Relaxed structures from a DFT study of a neutral Ga atom on Ge's site in clean Ge(001)-2×1

They can include metastable forms and reference structures, such as a clean host or a free molecule. Learned potentials proposed many of the starting structures, and made any amorphous part.

A slab (GaGe111H16), relaxed in r2SCAN+rVV10 with the first 32 atoms held:
128
Lattice="11.3144 0 0 0 11.3144 0 0 0 32.5" pbc="T T F"
H 3.415 0.586 6
H 9.072 0.586 6
H 5.071 2.242 6
H 10.728 2.242 6
H 0.586 3.415 6
H 6.244 3.415 6
H 2.242 5.071 6
H 7.899 5.071 6
H 3.415 6.244 6
H 9.072 6.244 6
H 5.071 7.899 6
H 10.728 7.899 6
H 0.586 9.072 6
H 6.244 9.072 6
H 2.242 10.728 6
H 7.899 10.728 6
Ge 4.243 1.414 7
Ge 9.9 1.414 7
Ge 1.414 4.243 7
Ge 7.072 4.243 7
Ge 4.243 7.072 7
Ge 9.9 7.072 7
Ge 1.414 9.9 7
Ge 7.072 9.9 7
Ge 0 0 8.414
Ge 5.657 0 8.414
Ge 2.829 2.829 8.414
Ge 8.486 2.829 8.414
Ge 0 5.657 8.414
Ge 5.657 5.657 8.414
Ge 2.829 8.486 8.414
Ge 8.486 8.486 8.414
Ge 1.414 1.414 9.817
Ge 7.071 1.414 9.824
Ge 4.243 4.243 9.825
Ge 9.9 4.243 9.817
Ge 1.414 7.071 9.824
Ge 7.072 7.072 9.818
Ge 4.243 9.9 9.817
Ge 9.9 9.9 9.824
Ge 2.829 0 11.227
Ge 8.485 0 11.24
Ge 0 2.829 11.227
Ge 5.657 2.828 11.24
Ge 2.828 5.657 11.24
Ge 8.486 5.657 11.227
Ge 0 8.485 11.24
Ge 5.657 8.486 11.227
Ge 4.238 1.409 12.645
Ge 9.905 1.42 12.644
Ge 1.409 4.238 12.645
Ge 7.077 4.248 12.645
Ge 4.248 7.077 12.645
Ge 9.896 7.066 12.645
Ge 1.42 9.905 12.644
Ge 7.066 9.896 12.645
Ge 0.005 0.005 14.06
Ge 2.819 2.819 14.061
Ge 8.496 2.838 14.061
Ge 5.663 5.663 14.06
Ge 11.309 5.651 14.062
Ge 2.838 8.496 14.061
Ge 8.476 8.476 14.06
Ge 5.651 11.309 14.062
Ge 7.074 1.418 15.45
Ge 4.241 4.241 15.448
Ge 1.418 7.074 15.45
Ge 9.897 9.897 15.448
Ge 1.411 1.411 15.494
Ge 9.902 4.245 15.498
Ge 7.069 7.068 15.494
Ge 4.245 9.902 15.498
Ge 2.827 0.001 16.924
Ge 0.001 2.827 16.924
Ge 5.657 2.831 16.859
Ge 2.83 5.657 16.858
Ge 8.484 5.658 16.926
Ge 5.658 8.483 16.925
Ge 11.313 8.484 16.858
Ge 8.484 11.313 16.858
Ge 4.267 1.44 18.301
Ge 9.874 1.39 18.3
Ge 7.043 4.223 18.306
Ge 1.44 4.267 18.301
Ge 4.223 7.043 18.306
Ge 9.921 7.097 18.304
Ge 1.39 9.874 18.301
Ge 7.097 9.92 18.304
Ge 5.674 0.018 19.72
Ge 8.429 2.776 19.726
Ge 2.891 2.89 19.724
Ge 5.642 5.642 19.742
Ge 0.018 5.674 19.719
Ge 2.776 8.428 19.726
Ge 8.538 8.538 19.733
Ge 11.291 11.291 19.72
Ge 1.436 1.437 21.011
Ge 9.871 4.23 21.025
Ge 4.229 9.872 21.026
Ge 7.096 7.098 21.053
Ge 7.045 1.393 21.234
Ge 1.393 7.044 21.233
Ge 9.921 9.92 21.241
Ge 4.266 4.265 21.256
Ge 2.824 0 22.409
Ge 11.313 2.826 22.409
Ge 8.469 5.626 22.451
Ge 5.625 8.47 22.452
Ge 5.675 2.834 22.723
Ge 2.835 5.674 22.724
Ge 11.305 8.465 22.702
Ge 8.466 11.304 22.703
Ge 4.092 1.423 24.011
Ge 9.861 1.57 23.996
Ge 1.426 4.09 24.012
Ge 9.724 7.11 24.048
Ge 7.113 9.722 24.05
Ge 1.571 9.86 23.996
Ge 7.197 4.243 24.057
Ge 4.244 7.196 24.057
Ge 0.71 0.709 24.784
Ge 10.585 4.95 24.809
Ge 4.953 10.582 24.809
Ga 6.453 6.451 24.947
Ge 2.39 2.387 25.623
Ge 8.922 3.257 25.639
Ge 3.259 8.921 25.639
Ge 8.154 8.151 25.722

A slab (GaGe111H16, net moment 1 μB), relaxed in r2SCAN+rVV10 with the first 32 atoms held:
128
Lattice="11.3144 0 0 0 11.3144 0 0 0 32.5" pbc="T T F"
H 3.415 0.586 6
H 9.072 0.586 6
H 5.071 2.242 6
H 10.728 2.242 6
H 0.586 3.415 6
H 6.244 3.415 6
H 2.242 5.071 6
H 7.899 5.071 6
H 3.415 6.244 6
H 9.072 6.244 6
H 5.071 7.899 6
H 10.728 7.899 6
H 0.586 9.072 6
H 6.244 9.072 6
H 2.242 10.728 6
H 7.899 10.728 6
Ge 4.243 1.414 7
Ge 9.9 1.414 7
Ge 1.414 4.243 7
Ge 7.072 4.243 7
Ge 4.243 7.072 7
Ge 9.9 7.072 7
Ge 1.414 9.9 7
Ge 7.072 9.9 7
Ge 0 0 8.414
Ge 5.657 0 8.414
Ge 2.829 2.829 8.414
Ge 8.486 2.829 8.414
Ge 0 5.657 8.414
Ge 5.657 5.657 8.414
Ge 2.829 8.486 8.414
Ge 8.486 8.486 8.414
Ge 1.414 1.414 9.818
Ge 7.072 1.414 9.824
Ge 4.243 4.243 9.824
Ge 9.9 4.243 9.818
Ge 1.414 7.072 9.824
Ge 7.071 7.071 9.819
Ge 4.243 9.9 9.818
Ge 9.9 9.9 9.824
Ge 2.829 0 11.226
Ge 8.486 0.001 11.238
Ge 0 2.829 11.226
Ge 5.658 2.828 11.237
Ge 2.828 5.658 11.237
Ge 8.486 5.657 11.227
Ge 0.001 8.486 11.238
Ge 5.657 8.486 11.227
Ge 4.239 1.409 12.643
Ge 9.905 1.42 12.645
Ge 1.409 4.239 12.643
Ge 7.077 4.246 12.644
Ge 4.247 7.077 12.644
Ge 9.896 7.067 12.644
Ge 1.42 9.905 12.645
Ge 7.067 9.896 12.644
Ge 0.01 0.01 14.056
Ge 2.824 2.824 14.055
Ge 8.491 2.834 14.059
Ge 11.306 5.648 14.057
Ge 5.665 5.665 14.055
Ge 2.834 8.491 14.059
Ge 8.482 8.482 14.055
Ge 5.648 11.306 14.057
Ge 4.244 4.244 15.449
Ge 9.904 9.904 15.447
Ge 1.418 1.418 15.489
Ge 7.068 1.411 15.45
Ge 9.899 4.242 15.493
Ge 1.411 7.068 15.45
Ge 7.073 7.073 15.484
Ge 4.242 9.899 15.493
Ge 2.828 0.003 16.913
Ge 8.486 -0.001 16.853
Ge 0.003 2.828 16.913
Ge 5.656 2.829 16.855
Ge 2.829 5.657 16.855
Ge 8.484 5.662 16.91
Ge 5.662 8.484 16.91
Ge 11.313 8.486 16.853
Ge 4.268 1.434 18.301
Ge 9.88 1.392 18.294
Ge 7.05 4.226 18.295
Ge 1.434 4.267 18.301
Ge 4.226 7.05 18.295
Ge 9.914 7.1 18.296
Ge 1.392 9.88 18.294
Ge 7.1 9.914 18.295
Ge 5.709 0.033 19.706
Ge 8.466 2.811 19.703
Ge 2.853 2.853 19.715
Ge 5.617 5.617 19.717
Ge 0.033 5.708 19.706
Ge 2.811 8.466 19.703
Ge 8.507 8.507 19.727
Ge 11.258 11.258 19.71
Ge 1.392 1.393 21.012
Ge 9.903 4.267 21.03
Ge 4.266 9.905 21.03
Ge 7.056 7.058 21.05
Ge 7.099 1.418 21.2
Ge 4.236 4.236 21.227
Ge 1.418 7.099 21.2
Ge 9.886 9.885 21.242
Ge 2.833 0.006 22.404
Ge 0.003 2.834 22.405
Ge 8.505 5.685 22.452
Ge 5.684 8.507 22.452
Ge 5.667 2.804 22.643
Ge 2.805 5.666 22.643
Ge 8.482 0.013 22.684
Ge 0.014 8.481 22.684
Ge 4.278 1.271 23.996
Ge 10.08 1.365 24.008
Ge 7.121 4.237 24.024
Ge 1.273 4.275 23.996
Ge 9.928 6.958 24.028
Ge 4.24 7.117 24.026
Ge 6.96 9.926 24.029
Ge 1.369 10.077 24.007
Ge 2.147 2.145 24.789
Ge 9.295 3.52 24.786
Ge 3.523 9.291 24.786
Ga 6.397 6.393 24.865
Ge 8.111 8.11 25.221
Ge 0.458 0.455 25.621
Ge 10.919 5.257 25.606
Ge 5.259 10.917 25.606

A slab (GaGe111H16, net moment 1 μB), relaxed in r2SCAN+rVV10 with the first 32 atoms held:
128
Lattice="11.3144 0 0 0 11.3144 0 0 0 32.5" pbc="T T F"
H 3.415 0.586 6
H 9.072 0.586 6
H 5.071 2.242 6
H 10.728 2.242 6
H 0.586 3.415 6
H 6.244 3.415 6
H 2.242 5.071 6
H 7.899 5.071 6
H 3.415 6.244 6
H 9.072 6.244 6
H 5.071 7.899 6
H 10.728 7.899 6
H 0.586 9.072 6
H 6.244 9.072 6
H 2.242 10.728 6
H 7.899 10.728 6
Ge 4.243 1.414 7
Ge 9.9 1.414 7
Ge 1.414 4.243 7
Ge 7.072 4.243 7
Ge 4.243 7.072 7
Ge 9.9 7.072 7
Ge 1.414 9.9 7
Ge 7.072 9.9 7
Ge 0 0 8.414
Ge 5.657 0 8.414
Ge 2.829 2.829 8.414
Ge 8.486 2.829 8.414
Ge 0 5.657 8.414
Ge 5.657 5.657 8.414
Ge 2.829 8.486 8.414
Ge 8.486 8.486 8.414
Ge 1.414 1.415 9.818
Ge 7.071 1.414 9.824
Ge 4.243 4.242 9.824
Ge 9.899 4.243 9.819
Ge 1.414 7.071 9.825
Ge 7.072 7.072 9.818
Ge 4.242 9.901 9.818
Ge 9.901 9.9 9.824
Ge 2.827 0 11.227
Ge 8.486 0 11.237
Ge 0 2.829 11.225
Ge 5.657 2.828 11.238
Ge 2.83 5.657 11.237
Ge 8.485 5.658 11.228
Ge 0 8.485 11.238
Ge 5.658 8.487 11.225
Ge 4.237 1.409 12.645
Ge 9.906 1.419 12.642
Ge 1.41 4.238 12.644
Ge 7.075 4.247 12.645
Ge 4.25 7.076 12.642
Ge 9.896 7.067 12.646
Ge 1.419 9.904 12.646
Ge 7.067 9.896 12.644
Ge 0.003 0.005 14.058
Ge 2.817 2.818 14.058
Ge 8.498 2.838 14.054
Ge 5.66 5.662 14.058
Ge 11.312 5.652 14.058
Ge 2.841 8.494 14.055
Ge 8.474 8.477 14.057
Ge 5.653 11.309 14.057
Ge 7.074 1.421 15.445
Ge 4.233 4.244 15.45
Ge 1.42 7.076 15.448
Ge 1.412 1.409 15.493
Ge 9.907 4.242 15.489
Ge 7.072 7.065 15.492
Ge 4.25 9.898 15.491
Ge 9.891 9.901 15.45
Ge 5.661 2.84 16.845
Ge 0.001 8.49 16.846
Ge 8.476 0.003 16.856
Ge 11.313 2.826 16.916
Ge 2.819 5.656 16.863
Ge 8.494 5.654 16.912
Ge 5.658 8.477 16.916
Ge 2.833 11.311 16.91
Ge 4.274 1.439 18.28
Ge 9.871 1.395 18.3
Ge 7.056 4.223 18.296
Ge 1.426 4.261 18.309
Ge 4.225 7.039 18.305
Ge 9.937 7.09 18.29
Ge 1.396 9.874 18.293
Ge 7.094 9.913 18.3
Ge 5.672 0.022 19.701
Ge 8.431 2.782 19.723
Ge 2.893 2.88 19.7
Ge 5.654 5.635 19.723
Ge 0.005 5.673 19.733
Ge 2.77 8.423 19.71
Ge 8.553 8.526 19.702
Ge 11.292 11.295 19.701
Ge 1.416 1.456 20.999
Ge 7.089 7.12 21.029
Ge 4.188 9.908 21.003
Ge 9.81 4.276 21.061
Ge 7.047 1.387 21.22
Ge 4.289 4.234 21.221
Ge 1.413 7.03 21.24
Ge 9.941 9.9 21.214
Ge 2.769 0.006 22.411
Ge 11.309 2.894 22.389
Ge 5.639 8.539 22.382
Ge 8.406 5.68 22.517
Ge 8.491 11.289 22.645
Ge 5.652 2.782 22.689
Ge 2.9 5.658 22.673
Ge 0.017 8.469 22.687
Ge 10.054 1.399 23.923
Ge 4.096 1.382 23.975
Ge 1.533 4.07 23.981
Ge 9.752 7.129 24.032
Ge 4.357 7.181 23.975
Ge 1.644 9.746 24.03
Ge 7.131 9.738 24.003
Ga 7.097 4.116 24.111
Ge 0.868 0.592 24.789
Ge 10.789 5.056 24.784
Ge 4.986 10.572 24.777
Ge 6.454 6.295 24.871
Ge 9.131 3.299 25.149
Ge 2.456 2.369 25.614
Ge 8.071 8.082 25.648
Ge 3.365 8.828 25.61

A slab (GaGe111H16, net moment 1 μB), relaxed in r2SCAN+rVV10 with the first 32 atoms held:
128
Lattice="11.3144 0 0 0 11.3144 0 0 0 32.5" pbc="T T F"
H 3.415 0.586 6
H 9.072 0.586 6
H 5.071 2.242 6
H 10.728 2.242 6
H 0.586 3.415 6
H 6.244 3.415 6
H 2.242 5.071 6
H 7.899 5.071 6
H 3.415 6.244 6
H 9.072 6.244 6
H 5.071 7.899 6
H 10.728 7.899 6
H 0.586 9.072 6
H 6.244 9.072 6
H 2.242 10.728 6
H 7.899 10.728 6
Ge 4.243 1.414 7
Ge 9.9 1.414 7
Ge 1.414 4.243 7
Ge 7.072 4.243 7
Ge 4.243 7.072 7
Ge 9.9 7.072 7
Ge 1.414 9.9 7
Ge 7.072 9.9 7
Ge 0 0 8.414
Ge 5.657 0 8.414
Ge 2.829 2.829 8.414
Ge 8.486 2.829 8.414
Ge 0 5.657 8.414
Ge 5.657 5.657 8.414
Ge 2.829 8.486 8.414
Ge 8.486 8.486 8.414
Ge 1.414 1.414 9.818
Ge 7.071 1.414 9.824
Ge 4.243 4.243 9.825
Ge 9.9 4.243 9.818
Ge 1.414 7.072 9.824
Ge 7.072 7.071 9.819
Ge 4.243 9.901 9.817
Ge 9.9 9.9 9.825
Ge 2.828 -0.001 11.226
Ge 8.485 0.001 11.238
Ge 0 2.829 11.225
Ge 5.657 2.828 11.238
Ge 2.828 5.658 11.237
Ge 8.486 5.657 11.227
Ge 0 8.485 11.239
Ge 5.657 8.487 11.225
Ge 4.237 1.409 12.645
Ge 9.904 1.421 12.643
Ge 1.409 4.238 12.644
Ge 7.076 4.247 12.645
Ge 4.247 7.078 12.643
Ge 9.896 7.066 12.646
Ge 1.419 9.904 12.646
Ge 7.065 9.896 12.644
Ge 0.008 0.011 14.055
Ge 2.823 2.824 14.056
Ge 8.491 2.834 14.059
Ge 11.306 5.646 14.059
Ge 5.666 5.669 14.054
Ge 2.834 8.49 14.059
Ge 8.479 8.482 14.055
Ge 5.647 11.304 14.059
Ge 7.069 1.41 15.45
Ge 4.245 4.248 15.444
Ge 9.9 9.906 15.445
Ge 1.415 1.418 15.491
Ge 9.897 4.241 15.495
Ge 1.414 7.067 15.451
Ge 7.073 7.074 15.489
Ge 4.24 9.897 15.495
Ge 5.661 2.838 16.846
Ge 11.312 8.489 16.845
Ge 2.827 0.003 16.912
Ge 11.311 2.826 16.918
Ge 2.83 5.653 16.858
Ge 8.486 5.664 16.914
Ge 5.659 8.482 16.916
Ge 8.483 11.311 16.856
Ge 4.27 1.445 18.284
Ge 9.872 1.39 18.303
Ge 7.052 4.227 18.297
Ge 1.43 4.264 18.301
Ge 4.228 7.042 18.303
Ge 9.922 7.104 18.296
Ge 1.384 9.88 18.29
Ge 7.097 9.913 18.302
Ge 5.711 0.057 19.693
Ge 2.856 2.85 19.706
Ge 8.462 2.816 19.714
Ge 5.623 5.61 19.729
Ge 0.036 5.711 19.711
Ge 2.802 8.463 19.693
Ge 8.51 8.503 19.73
Ge 11.255 11.256 19.716
Ge 1.396 1.393 21.007
Ge 9.904 4.274 21.034
Ge 4.252 9.926 20.987
Ge 7.086 7.033 21.062
Ge 7.078 1.439 21.215
Ge 4.239 4.214 21.224
Ge 1.424 7.098 21.212
Ge 9.877 9.888 21.252
Ge 0.021 2.843 22.387
Ge 5.69 8.533 22.379
Ge 2.814 11.291 22.398
Ge 8.478 5.636 22.519
Ge 2.82 5.65 22.645
Ge 8.5 0.055 22.686
Ge 5.635 2.801 22.683
Ge 0.006 8.479 22.696
Ge 4.267 7.184 23.937
Ge 4.246 1.245 23.976
Ge 10.068 1.457 24.004
Ge 1.281 4.274 23.999
Ge 9.99 6.891 24.045
Ge 6.911 9.992 23.98
Ge 1.336 10.083 24.017
Ga 7.054 4.167 24.097
Ge 2.127 2.126 24.779
Ge 3.495 9.315 24.81
Ge 9.235 3.559 24.895
Ge 6.279 6.282 24.943
Ge 7.968 7.99 24.873
Ge 0.416 0.472 25.613
Ge 5.244 10.937 25.624
Ge 10.971 5.231 25.664

A slab (GaGe111H16), relaxed in r2SCAN+rVV10 with the first 32 atoms held:
128
Lattice="11.3144 0 0 0 11.3144 0 0 0 32.5" pbc="T T F"
H 3.415 0.586 6
H 9.072 0.586 6
H 5.071 2.242 6
H 10.728 2.242 6
H 0.586 3.415 6
H 6.244 3.415 6
H 2.242 5.071 6
H 7.899 5.071 6
H 3.415 6.244 6
H 9.072 6.244 6
H 5.071 7.899 6
H 10.728 7.899 6
H 0.586 9.072 6
H 6.244 9.072 6
H 2.242 10.728 6
H 7.899 10.728 6
Ge 4.243 1.414 7
Ge 9.9 1.414 7
Ge 1.414 4.243 7
Ge 7.072 4.243 7
Ge 4.243 7.072 7
Ge 9.9 7.072 7
Ge 1.414 9.9 7
Ge 7.072 9.9 7
Ge 0 0 8.414
Ge 5.657 0 8.414
Ge 2.829 2.829 8.414
Ge 8.486 2.829 8.414
Ge 0 5.657 8.414
Ge 5.657 5.657 8.414
Ge 2.829 8.486 8.414
Ge 8.486 8.486 8.414
Ge 1.414 1.414 9.818
Ge 7.072 1.414 9.824
Ge 4.243 4.243 9.824
Ge 9.9 4.243 9.818
Ge 1.415 7.071 9.824
Ge 7.071 7.071 9.818
Ge 4.243 9.9 9.818
Ge 9.9 9.9 9.824
Ge 2.829 0.001 11.229
Ge 8.486 0 11.241
Ge 0 2.829 11.228
Ge 5.657 2.829 11.239
Ge 2.829 5.657 11.241
Ge 8.485 5.657 11.229
Ge 0 8.486 11.24
Ge 5.657 8.486 11.229
Ge 4.239 1.411 12.645
Ge 9.904 1.42 12.646
Ge 1.41 4.237 12.645
Ge 7.075 4.246 12.646
Ge 4.248 7.076 12.646
Ge 9.895 7.067 12.645
Ge 1.419 9.905 12.645
Ge 7.066 9.895 12.646
Ge 0.01 0.01 14.063
Ge 2.825 2.824 14.064
Ge 8.489 2.833 14.064
Ge 11.304 5.647 14.063
Ge 5.667 5.666 14.064
Ge 2.834 8.491 14.064
Ge 8.481 8.48 14.064
Ge 5.648 11.306 14.064
Ge 1.419 1.416 15.494
Ge 7.068 1.41 15.455
Ge 4.245 4.247 15.455
Ge 9.895 4.241 15.494
Ge 1.411 7.068 15.451
Ge 7.075 7.073 15.496
Ge 4.239 9.899 15.496
Ge 9.903 9.904 15.452
Ge 2.829 0.001 16.929
Ge 0 2.828 16.92
Ge 5.657 2.828 16.866
Ge 2.828 5.66 16.869
Ge 8.485 5.656 16.929
Ge 0 8.486 16.863
Ge 5.657 8.486 16.924
Ge 8.486 11.312 16.869
Ge 4.265 1.437 18.309
Ge 9.882 1.393 18.302
Ge 7.049 4.219 18.309
Ge 1.432 4.263 18.301
Ge 4.223 7.054 18.308
Ge 9.923 7.097 18.306
Ge 1.391 9.875 18.306
Ge 7.091 9.918 18.308
Ge 5.727 0.066 19.735
Ge 8.465 2.799 19.731
Ge 2.849 2.858 19.73
Ge 5.587 5.59 19.734
Ge 0.055 5.713 19.732
Ge 2.816 8.476 19.738
Ge 8.498 8.497 19.738
Ge 11.26 11.258 19.732
Ge 1.398 1.39 21.028
Ge 9.913 4.27 21.028
Ge 7.045 7.031 21.038
Ge 4.264 9.945 21.04
Ge 7.072 1.466 21.25
Ge 4.244 4.188 21.249
Ge 1.442 7.093 21.244
Ge 9.874 9.878 21.245
Ge 11.312 2.83 22.412
Ge 5.654 8.487 22.423
Ge 2.823 0.012 22.466
Ge 8.485 5.649 22.463
Ge 8.474 0.019 22.692
Ge 2.842 5.635 22.69
Ge 0.001 8.486 22.708
Ga 5.658 2.827 22.755
Ge 10.034 1.417 24.012
Ge 1.285 4.234 24.009
Ge 9.961 6.907 24.029
Ge 4.395 7.04 24.016
Ge 6.921 9.925 24.014
Ge 1.357 10.062 24.031
Ge 4.298 1.26 24.062
Ge 7.022 4.392 24.058
Ge 2.128 2.071 24.835
Ge 9.194 3.581 24.834
Ge 7.806 7.783 24.81
Ge 3.511 9.18 24.813
Ge 0.388 0.437 25.646
Ge 10.933 5.218 25.643
Ge 6.121 6.135 25.648
Ge 5.196 10.829 25.648

A slab (GaGe111H16), relaxed in r2SCAN+rVV10 with the first 32 atoms held:
128
Lattice="11.3144 0 0 0 11.3144 0 0 0 32.5" pbc="T T F"
H 3.415 0.586 6
H 9.072 0.586 6
H 5.071 2.242 6
H 10.728 2.242 6
H 0.586 3.415 6
H 6.244 3.415 6
H 2.242 5.071 6
H 7.899 5.071 6
H 3.415 6.244 6
H 9.072 6.244 6
H 5.071 7.899 6
H 10.728 7.899 6
H 0.586 9.072 6
H 6.244 9.072 6
H 2.242 10.728 6
H 7.899 10.728 6
Ge 4.243 1.414 7
Ge 9.9 1.414 7
Ge 1.414 4.243 7
Ge 7.072 4.243 7
Ge 4.243 7.072 7
Ge 9.9 7.072 7
Ge 1.414 9.9 7
Ge 7.072 9.9 7
Ge 0 0 8.414
Ge 5.657 0 8.414
Ge 2.829 2.829 8.414
Ge 8.486 2.829 8.414
Ge 0 5.657 8.414
Ge 5.657 5.657 8.414
Ge 2.829 8.486 8.414
Ge 8.486 8.486 8.414
Ge 1.415 1.414 9.817
Ge 7.072 1.414 9.824
Ge 4.243 4.243 9.824
Ge 9.9 4.243 9.817
Ge 1.414 7.072 9.824
Ge 7.071 7.071 9.817
Ge 4.243 9.9 9.817
Ge 9.9 9.9 9.824
Ge 2.829 0 11.229
Ge 8.486 0 11.241
Ge 0.001 2.828 11.227
Ge 5.657 2.828 11.242
Ge 2.829 5.657 11.241
Ge 8.486 5.657 11.229
Ge 0 8.486 11.242
Ge 5.656 8.486 11.227
Ge 4.238 1.409 12.646
Ge 9.906 1.42 12.644
Ge 1.409 4.237 12.645
Ge 7.078 4.247 12.646
Ge 4.248 7.077 12.645
Ge 9.893 7.067 12.646
Ge 1.42 9.906 12.646
Ge 7.066 9.894 12.644
Ge 0.009 0.011 14.064
Ge 2.824 2.824 14.065
Ge 8.493 2.832 14.065
Ge 11.303 5.645 14.062
Ge 5.669 5.669 14.062
Ge 2.833 8.49 14.065
Ge 8.479 8.482 14.065
Ge 5.648 11.303 14.064
Ge 4.249 4.248 15.448
Ge 1.408 7.067 15.448
Ge 1.416 1.419 15.497
Ge 7.071 1.407 15.451
Ge 9.897 4.24 15.499
Ge 7.074 7.074 15.499
Ge 4.242 9.895 15.497
Ge 9.9 9.908 15.451
Ge 2.829 0 16.927
Ge 8.486 0 16.874
Ge -0.001 2.829 16.935
Ge 5.665 2.831 16.857
Ge 2.829 5.657 16.858
Ge 8.486 5.657 16.934
Ge 5.658 8.485 16.935
Ge 11.306 8.483 16.858
Ge 4.273 1.441 18.293
Ge 9.872 1.398 18.318
Ge 7.051 4.216 18.311
Ge 1.44 4.272 18.304
Ge 4.218 7.043 18.304
Ge 9.921 7.098 18.311
Ge 1.384 9.873 18.293
Ge 7.1 9.916 18.318
Ge 5.719 0.069 19.728
Ge 2.853 2.845 19.721
Ge 5.604 5.601 19.734
Ge 0.053 5.713 19.734
Ge 2.804 8.47 19.721
Ge 11.253 11.246 19.728
Ge 8.491 2.842 19.76
Ge 8.481 8.473 19.76
Ge 1.397 1.386 21.006
Ge 4.259 9.93 21.006
Ge 9.912 4.327 21.076
Ge 7.057 6.99 21.076
Ge 7.1 1.449 21.246
Ge 4.223 4.213 21.242
Ge 1.435 7.1 21.242
Ge 9.872 9.864 21.247
Ge 2.827 0.001 22.424
Ge 0.005 2.825 22.392
Ge 5.649 8.491 22.394
Ga 8.483 5.658 22.563
Ge 8.486 -0.001 22.699
Ge 5.65 2.82 22.725
Ge 2.829 5.657 22.696
Ge 0.008 8.492 22.725
Ge 4.292 1.223 24.023
Ge 10.03 1.444 23.976
Ge 1.266 4.247 24.001
Ge 4.392 7.063 24.003
Ge 6.943 9.867 23.976
Ge 1.368 10.088 24.023
Ge 6.959 4.382 24.107
Ge 10.015 6.929 24.108
Ge 2.136 2.103 24.786
Ge 9.095 3.563 24.83
Ge 7.879 7.749 24.831
Ge 3.524 9.208 24.786
Ge 0.397 0.478 25.619
Ge 5.263 10.834 25.619
Ge 10.906 5.167 25.673
Ge 6.069 6.144 25.673

A slab (GaGe111H16), relaxed in r2SCAN+rVV10 with the first 32 atoms held:
128
Lattice="11.3144 0 0 0 11.3144 0 0 0 32.5" pbc="T T F"
H 3.415 0.586 6
H 9.072 0.586 6
H 5.071 2.242 6
H 10.728 2.242 6
H 0.586 3.415 6
H 6.244 3.415 6
H 2.242 5.071 6
H 7.899 5.071 6
H 3.415 6.244 6
H 9.072 6.244 6
H 5.071 7.899 6
H 10.728 7.899 6
H 0.586 9.072 6
H 6.244 9.072 6
H 2.242 10.728 6
H 7.899 10.728 6
Ge 4.243 1.414 7
Ge 9.9 1.414 7
Ge 1.414 4.243 7
Ge 7.072 4.243 7
Ge 4.243 7.072 7
Ge 9.9 7.072 7
Ge 1.414 9.9 7
Ge 7.072 9.9 7
Ge 0 0 8.414
Ge 5.657 0 8.414
Ge 2.829 2.829 8.414
Ge 8.486 2.829 8.414
Ge 0 5.657 8.414
Ge 5.657 5.657 8.414
Ge 2.829 8.486 8.414
Ge 8.486 8.486 8.414
Ge 1.414 1.414 9.818
Ge 7.071 1.415 9.824
Ge 4.243 4.243 9.822
Ge 9.9 4.243 9.818
Ge 1.415 7.071 9.824
Ge 7.072 7.072 9.818
Ge 4.243 9.9 9.818
Ge 9.9 9.9 9.823
Ge 2.828 0 11.23
Ge 8.486 0 11.24
Ge 0 2.828 11.23
Ge 5.656 2.83 11.24
Ge 2.83 5.656 11.239
Ge 8.486 5.658 11.23
Ge 0 8.486 11.24
Ge 5.657 8.486 11.23
Ge 4.237 1.412 12.645
Ge 9.903 1.419 12.646
Ge 1.412 4.237 12.645
Ge 7.074 4.249 12.645
Ge 4.249 7.074 12.645
Ge 9.896 7.067 12.646
Ge 1.419 9.903 12.646
Ge 7.067 9.896 12.646
Ge 0.01 0.01 14.064
Ge 2.824 2.824 14.069
Ge 8.486 2.833 14.063
Ge 11.308 5.647 14.062
Ge 5.667 5.667 14.068
Ge 2.833 8.486 14.063
Ge 8.481 8.481 14.066
Ge 5.647 11.308 14.061
Ge 1.415 1.415 15.499
Ge 7.064 1.414 15.455
Ge 4.246 4.247 15.458
Ge 9.897 4.24 15.487
Ge 1.414 7.064 15.455
Ge 7.076 7.076 15.501
Ge 4.241 9.897 15.487
Ge 9.903 9.904 15.454
Ge 8.483 0.002 16.866
Ge 5.656 2.83 16.875
Ge 11.308 2.832 16.923
Ge 2.83 5.657 16.876
Ge 8.493 5.653 16.924
Ge 0.001 8.484 16.866
Ge 5.654 8.493 16.925
Ge 2.832 11.307 16.923
Ge 4.246 1.441 18.305
Ge 9.873 1.394 18.308
Ge 1.441 4.246 18.305
Ge 7.046 4.239 18.307
Ge 4.24 7.046 18.307
Ge 9.926 7.093 18.309
Ge 1.394 9.873 18.307
Ge 7.093 9.926 18.309
Ge 5.712 0.07 19.73
Ge 8.461 2.817 19.733
Ge 2.856 2.857 19.748
Ge 5.581 5.58 19.745
Ge 0.07 5.712 19.73
Ge 2.817 8.462 19.733
Ge 8.502 8.503 19.736
Ge 11.252 11.251 19.732
Ge 1.387 1.391 21.008
Ge 9.928 4.272 21.03
Ge 7.036 7.041 21.008
Ge 4.267 9.932 21.03
Ga 4.215 4.213 21.244
Ge 9.876 9.874 21.243
Ge 7.087 1.448 21.257
Ge 1.45 7.085 21.257
Ge 2.826 0.013 22.431
Ge 0.008 2.831 22.429
Ge 8.471 5.655 22.427
Ge 5.65 8.476 22.426
Ge 8.486 0 22.708
Ge 5.637 2.841 22.711
Ge 2.844 5.634 22.71
Ge 0.003 8.484 22.708
Ge 4.29 1.258 24.037
Ge 10.059 1.387 24.025
Ge 1.264 4.281 24.033
Ge 7.047 4.373 24.033
Ge 9.933 6.907 24.023
Ge 4.376 7.042 24.034
Ge 6.911 9.924 24.02
Ge 1.392 10.056 24.025
Ge 2.132 2.123 24.817
Ge 9.2 3.534 24.831
Ge 7.783 7.774 24.807
Ge 3.539 9.195 24.831
Ge 0.441 0.437 25.644
Ge 6.098 6.094 25.635
Ge 10.88 5.215 25.654
Ge 5.223 10.872 25.655
